Relaxed structures: amorphous Si62Al19B19 oxide

A learned potential made each cell by melting and quenching, and DFT then relaxed it at 0 K.

A cell of the glass, with its volume free (Al7B7O65Si22), relaxed in r2SCAN+rVV10:
101
Lattice="11.6054 0 0 0 11.6054 0 0 0 11.6054" pbc="T T T"
O 9.499 6.704 0.071
O 1.696 1.984 0.334
O 7.031 5.54 0.328
Si 6.147 10.61 0.333
O 6.572 2.838 0.681
O 0.498 11.296 0.768
Si 7.649 3.971 0.866
O 5.366 0.214 1.037
Al 5.26 1.874 1.148
Al 1.25 7.267 1.179
O 4.748 6.134 1.404
O 6.863 9.624 1.411
O 11.403 8.379 1.469
O 3.856 2.547 1.744
O 0.812 5.718 1.699
O 2.653 7.947 1.762
Si 2.293 2.2 1.852
O 8.106 4.153 2.368
Si 0.674 11.531 2.369
Al 4.056 7.331 2.476
O 2.03 0.781 2.636
B 11.334 9.153 2.627
O 1.578 3.391 2.652
O 10.672 4.086 2.781
Si 0.583 4.646 2.848
O 10.988 0.707 2.852
Si 6.441 9.434 2.96
O 0.711 10.015 2.98
O 5.136 8.566 3.082
O 10.232 8.987 3.392
Si 9.253 3.885 3.508
O 6.357 10.953 3.612
O 7.686 8.795 3.816
O 8.753 11.2 3.922
O 9.063 2.414 4.089
O 3.804 6.61 4.129
Al 10.032 1.003 4.227
O 0.822 5.35 4.317
Si 9.034 9.555 4.258
B 7.386 11.478 4.312
O 9.054 5.05 4.616
B 4.266 7.319 5.068
O 7.25 0.513 5.463
O 10.99 0.793 5.639
O 0.28 3.242 5.657
Si 0.582 4.81 5.825
O 9.37 7.374 5.822
O 9.302 9.662 5.851
Si 9.379 5.761 6.017
O 4.673 7.979 6.048
B 6.203 0.127 6.306
Si 0.22 1.859 6.5
O 10.871 5.438 6.536
B 9.485 8.502 6.566
O 6.008 10.437 6.601
O 1.841 1.579 6.723
O 5.515 1.223 6.76
O 1.848 5.151 6.775
O 8.238 5.367 7.079
Al 5.714 8.842 7.23
B 2.341 0.583 7.483
O 6.963 7.651 7.553
O 1.589 11.019 7.553
O 11.151 2.052 7.946
O 9.822 8.564 7.888
B 2.256 5.604 7.991
Si 7.246 6.169 8.078
O 3.474 0.675 8.236
Si 4.935 1.352 8.257
O 5.912 5.266 8.272
O 3.331 5.04 8.594
O 1.599 6.643 8.611
O 4.768 8.914 8.654
O 4.86 2.875 8.799
O 8.138 10.387 8.797
O 10.748 10.981 8.796
Si 0.815 10.672 8.907
Si 9.601 9.726 9.006
Si 4.754 4.463 9.056
O 5.974 0.514 9.182
Al 10.261 1.291 9.183
O 0.934 9.1 9.164
O 8.544 1.282 9.271
O 8.052 6.16 9.511
Si 7.503 0.11 9.558
Si 1.626 7.772 9.755
O 1.393 0.048 10.035
Si 4.609 8.545 10.175
O 3.062 8.063 10.408
O 9.922 9.169 10.462
O 10.958 1.504 10.736
O 4.884 4.73 10.67
O 5.528 7.277 10.669
Si 8.492 5.733 10.966
O 0.658 7.362 11.03
O 5.035 9.781 11.114
O 7.383 11.22 11.092
Si 0.705 0.871 11.28
O 8.796 4.15 11.314
Al 10.599 8 11.496
Si 5.403 5.963 11.592

A cell of the glass, with its volume free (Al7B7O65Si22), relaxed in r2SCAN+rVV10:
101
Lattice="11.1971 0 0 0 11.1971 0 0 0 11.1971" pbc="T T T"
O 4.808 4.306 0.153
O 11.088 9.1 0.206
Si 6.377 1.365 0.339
Si 10.147 1.763 0.258
Si 1.655 1.118 0.389
O 2.929 2.035 0.407
O 2.959 6.099 0.451
Si 7.484 9.815 0.523
Al 6.54 4.463 0.669
O 7.431 0.239 0.799
Al 4.129 2.936 1.148
O 9.7 3.118 1.072
O 10.114 0.52 1.297
O 2.351 8.926 1.302
O 5.5 1.963 1.509
Al 2.146 7.092 1.546
O 1.233 0.475 1.841
O 7.634 9.011 1.889
O 0.52 6.971 2.023
B 11.124 0.115 2.165
O 6.183 4.679 2.346
O 0.774 3.165 2.37
Si 10.403 3.485 2.488
B 3.121 9.015 2.546
O 3.712 3.677 2.691
O 10.232 5.025 2.961
O 3.768 10.08 2.955
O 3.06 7.704 3.055
B 7.215 8.993 3.189
O 10.856 10.597 3.244
Si 0.18 6.098 3.313
Al 2.078 3.588 3.403
Si 5.126 4.314 3.525
O 5.935 9.38 3.479
O 9.626 2.598 3.574
O 1.711 5.359 3.611
B 5.019 10.391 3.599
O 8.09 8.512 4.107
O 5.192 0.358 4.198
O 4.435 5.57 4.278
Al 2.976 6.452 4.416
O 5.665 3.169 4.465
O 11.045 6.861 4.692
O 2.059 2.635 4.803
O 7.834 1.284 4.934
Al 11.174 10.554 4.927
Si 9.235 1.957 4.973
Al 6.101 1.592 5.055
O 1.663 10.23 5.284
O 10.656 1.059 5.441
Si 8.439 9.014 5.615
O 1.987 6.927 5.748
O 9.808 9.825 5.676
B 0.629 6.907 5.861
O 7.047 9.757 6.075
Si 2.281 2.298 6.342
O 9.744 2.911 6.256
B 10.868 2.13 6.382
O 4.297 9.812 6.364
Si 2.768 10.487 6.432
O 2.994 0.885 6.615
O 8.67 7.775 6.62
O 5.852 1.728 6.77
O 3.112 3.497 6.992
Si 5.785 9.505 7.033
O 0.795 2.301 7.071
O 11.159 6.9 7.061
O 4.752 5.508 7.401
O 5.815 7.954 7.582
Si 9.739 7.344 7.737
B 6.191 2.419 7.842
O 2.069 9.894 7.785
Si 4.087 4.163 8.048
O 3.318 7.599 8.093
Si 4.769 6.905 8.209
O 6.087 10.428 8.335
O 7.49 2.433 8.371
O 5.289 3.213 8.548
O 8.856 6.238 8.546
Si 2.795 8.919 8.824
O 10.183 8.442 8.878
O 3.21 4.634 9.354
O 3.956 9.756 9.583
Si 8.253 2.799 9.719
O 9.148 4.129 9.814
O 4.924 6.539 9.818
Si 5.398 10.41 9.784
O 1.846 8.406 10.026
Si 8.775 5.713 10.077
O 9.174 1.555 10.179
O 5.481 0.756 10.323
Si 3.926 5.466 10.546
Si 9.928 8.387 10.485
O 8.657 9.337 10.748
O 1.838 10.931 10.728
O 0.446 1.929 10.889
O 7.413 5.599 10.931
O 9.724 6.804 10.879
O 6.103 9.496 10.924
O 7.116 2.825 11.013
Si 1.436 9.455 11.174

A cell of the glass, with its volume free (Al7B7O67Si23), relaxed in r2SCAN+rVV10:
104
Lattice="11.4394 0 0 0 11.4394 0 0 0 11.4394" pbc="T T T"
Si 1.671 2.103 0.028
Si 10.333 6.89 0.473
O 0.327 7.626 0.503
O 2.844 7.852 0.656
Si 6.542 1.355 1.191
O 5.196 2.298 1.281
O 7.085 8.654 1.363
O 6.194 11.246 1.489
O 1.962 1.887 1.594
Si 1.551 7.497 1.563
O 9.925 6.522 1.985
O 1.668 5.984 2.097
Si 6.364 9.833 2.231
O 7.572 1.987 2.305
O 3.637 4.324 2.276
O 3.225 11.08 2.254
O 8.238 4.577 2.372
Si 4.622 3.09 2.583
O 4.861 9.353 2.616
Si 2.625 1.052 2.81
O 1.432 8.515 2.793
Si 9.599 5.265 2.927
O 10.771 4.175 2.994
Si 7.466 3.372 3.147
B 3.884 10.192 3.074
Si 2.543 5.134 3.177
O 3.817 1.961 3.449
O 5.894 3.688 3.38
O 7.241 10.199 3.535
B 0.268 3.572 3.772
O 1.554 4.014 3.841
O 1.542 0.784 3.972
B 0.711 8.4 3.998
O 10.95 9.018 4.103
O 3.197 6.007 4.34
O 8.014 8.132 4.315
O 9.453 5.894 4.414
B 8.019 9.534 4.422
O 3.586 10.236 4.402
O 11.389 2.464 4.518
O 8.137 3.417 4.611
B 0.872 1.53 4.892
O 1.188 7.701 5.045
Si 8.562 6.927 5.221
O 8.799 10.148 5.345
Al 2.644 7.016 5.646
Al 10.251 9.209 5.658
Si 4.038 10.053 5.924
Si 7.638 3.223 6.13
O 7.407 6.249 6.059
O 1.096 1.296 6.227
O 5.614 10.092 6.193
O 7.527 1.645 6.327
O 9.519 7.626 6.426
O 3.424 8.618 6.428
O 6.247 4.043 6.487
O 4.898 6.56 6.603
O 3.304 11.229 6.788
Si 6.15 5.624 6.868
O 11.272 9.635 6.974
O 8.787 3.853 7.149
Si 2.212 0.839 7.282
O 2.524 6.473 7.318
Al 8.317 0.805 7.578
B 8.702 7.807 7.641
O 7.959 8.898 7.646
Al 6.535 9.86 7.626
O 9.945 0.328 7.747
Al 4.046 7.591 7.77
O 2.829 2.059 8.073
Si 11.055 10.716 8.086
O 1.219 11.425 8.385
O 6.986 11.382 8.426
O 6.343 5.89 8.471
O 8.759 6.856 8.619
O 5.336 8.837 8.566
Si 8.96 3.531 8.736
Al 2.524 5.667 8.849
O 8.238 2.072 8.886
O 3.68 4.392 8.958
O 5.207 2.174 9.193
Si 3.746 2.816 9.222
O 10.493 3.599 9.207
Al 6.682 1.393 9.532
Si 7.609 6.007 9.451
O 3.321 7.304 9.48
O 1.082 5.276 9.638
O 8.136 4.517 9.711
O 11.132 10.194 9.65
B 5.702 8.978 9.914
Si 1.16 10.801 10.016
O 7.021 9.136 10.242
O 2.293 9.697 10.225
Si 11.375 4.419 10.319
O 2.993 2.448 10.63
Si 3.238 8.437 10.678
O 7.149 6.671 10.861
O 4.747 9.008 10.863
O 1.152 0.618 10.969
O 10.408 5.484 11.1
O 7.123 1.354 11.162
O 0.539 3.246 11.29
O 9.265 7.997 11.365
Si 7.655 8.139 11.392

A cell of the glass, with its volume free (Al7B7O67Si23), relaxed in r2SCAN+rVV10:
104
Lattice="11.3202 0 0 0 11.3202 0 0 0 11.3202" pbc="T T T"
B 8.159 9.389 0.024
O 0.135 2.011 0.122
O 1.17 10.925 0.054
O 9.363 3.083 0.226
O 9.047 5.785 0.285
O 0.786 8.428 0.289
O 2.723 1.654 0.357
O 2.353 4.216 0.545
Si 6.071 1.991 0.604
O 4.835 3.247 0.579
B 8.783 7.038 0.779
O 5.258 6.059 0.919
O 3.144 7.587 0.979
O 5.6 0.553 1.103
Si 3.206 2.983 1.119
Si 0.656 9.815 1.087
O 5.45 8.782 1.269
O 7.835 10.048 1.288
O 10.419 10.119 1.439
O 7.134 2.742 1.577
Si 4.634 7.43 1.573
Al 6.028 10.315 1.743
O 9.138 1.059 1.815
Si 8.715 2.631 1.785
O 8.87 7.294 2.091
Si 9.135 10.775 2.139
O 1.579 9.812 2.387
O 3.35 2.94 2.696
O 9.318 3.491 2.955
O 4.649 7.11 3.147
O 3.637 11.167 3.329
O 6.109 10.527 3.547
O 5.476 1.759 3.609
O 5.298 4.538 3.621
O 8.839 10.384 3.622
Si 8.703 7.072 3.697
Si 2.338 10.278 3.733
Si 4.553 3.096 3.839
O 8.609 5.49 4.006
B 9.39 4.356 4.083
Si 4.973 0.304 4.163
Si 4.564 5.901 4.21
O 7.499 8.002 4.193
O 3.022 5.398 4.335
O 10.139 7.6 4.317
Al 7.448 9.716 4.491
O 1.247 11.266 4.494
O 2.73 9.033 4.656
O 10.181 4.04 5.107
B 1.94 5.398 5.168
O 4.021 2.936 5.298
O 1.19 6.483 5.341
B 10.327 8.397 5.373
O 0.253 9.09 5.494
O 5.074 6.455 5.622
O 4.799 0.185 5.717
Al 1.761 8.064 5.726
Si 0.357 10.774 5.741
O 10.139 11.204 5.809
O 1.642 4.193 5.853
O 7.59 10.424 6.08
O 9.42 8.698 6.316
Al 11.272 3.867 6.433
Al 3.163 3.5 6.646
Si 9.071 10.278 6.656
O 0.213 2.282 7.142
O 1.105 11.13 7.119
Si 4.932 6.145 7.244
Al 4.136 0.33 7.308
O 2.836 1.782 7.271
O 3.887 4.9 7.341
O 1.975 8.153 7.407
Si 1.32 1.31 7.728
O 6.388 5.872 7.843
O 11.097 4.846 7.853
O 3.68 10.102 7.851
O 4.396 7.491 7.994
O 6.474 3.129 8.075
O 9.531 10.496 8.198
Si 3.251 8.625 8.255
O 7.675 0.821 8.452
O 5.037 0.983 8.602
Si 6.391 1.745 8.831
Al 7.043 4.598 8.762
B 0.329 4.557 9.014
O 1.68 4.14 9.159
O 8.719 4.432 9.189
Si 8.742 0.023 9.309
O 1.41 1.178 9.331
O 2.885 8.646 9.868
O 4.008 5.007 10.126
O 9.677 1.049 10.179
O 11.021 4.604 10.262
O 8.116 10.249 10.319
Si 2.413 4.922 10.378
O 1.742 6.363 10.443
O 6.642 1.921 10.455
O 6.596 4.677 10.479
Si 9.442 4.636 10.559
Si 1.4 1.101 10.914
B 10.192 1.969 11.002
Si 2.171 7.8 11.022
Si 5.226 4.885 11.164
O 8.451 8.078 11.228
